Relaxed crystal structures

Ta2CrOs (Fm-3m), relaxed in r2SCAN:
{"group": "Fm-3m", "cell": {"a": 6.259}, "sites": [["Ta", "8c", 0.25, 0.25, 0.25], ["Cr", "4a", 0, 0, 0], ["Os", "4b", 0.5, 0.5, 0.5]]}

V4Os3Si (Im-3m), relaxed in r2SCAN:
{"group": "Im-3m", "cell": {"a": 6.006}, "sites": [["Si", "2a", 0, 0, 0], ["Os", "6b", 0, 0.5, 0.5], ["V", "8c", 0.25, 0.25, 0.25]]}

V4Os3Si (Im-3m), no spin, relaxed in r2SCAN:
{"group": "Im-3m", "cell": {"a": 5.974}, "sites": [["Si", "2a", 0, 0, 0], ["Os", "6b", 0, 0.5, 0.5], ["V", "8c", 0.25, 0.25, 0.25]]}

CrMnOsAl (F-43m), relaxed in r2SCAN:
{"group": "F-43m", "cell": {"a": 6.019}, "sites": [["Al", "4a", 0, 0, 0], ["Cr", "4b", 0.5, 0.5, 0.5], ["Mn", "4c", 0.25, 0.25, 0.25], ["Os", "4d", 0.75, 0.75, 0.75]]}

VMnOsGe (F-43m), relaxed in r2SCAN:
{"group": "F-43m", "cell": {"a": 5.881}, "sites": [["Ge", "4a", 0, 0, 0], ["V", "4b", 0.5, 0.5, 0.5], ["Mn", "4c", 0.25, 0.25, 0.25], ["Os", "4d", 0.75, 0.75, 0.75]]}

CrMnOsGa (F-43m), relaxed in r2SCAN:
{"group": "F-43m", "cell": {"a": 6.028}, "sites": [["Ga", "4a", 0, 0, 0], ["Mn", "4b", 0.5, 0.5, 0.5], ["Cr", "4c", 0.25, 0.25, 0.25], ["Os", "4d", 0.75, 0.75, 0.75]]}

VMnOsGe (F-43m), relaxed in r2SCAN:
{"group": "F-43m", "cell": {"a": 6.026}, "sites": [["Ge", "4a", 0, 0, 0], ["Mn", "4b", 0.5, 0.5, 0.5], ["V", "4c", 0.25, 0.25, 0.25], ["Os", "4d", 0.75, 0.75, 0.75]]}

MoMnOsGa (I-4m2), relaxed in r2SCAN:
{"group": "I-4m2", "cell": {"a": 4.23, "c": 6.421}, "sites": [["Mo", "2a", 0, 0, 0], ["Mn", "2c", 0, 0.5, 0.25], ["Os", "2d", 0, 0.5, 0.75], ["Ga", "2b", 0, 0, 0.5]]}
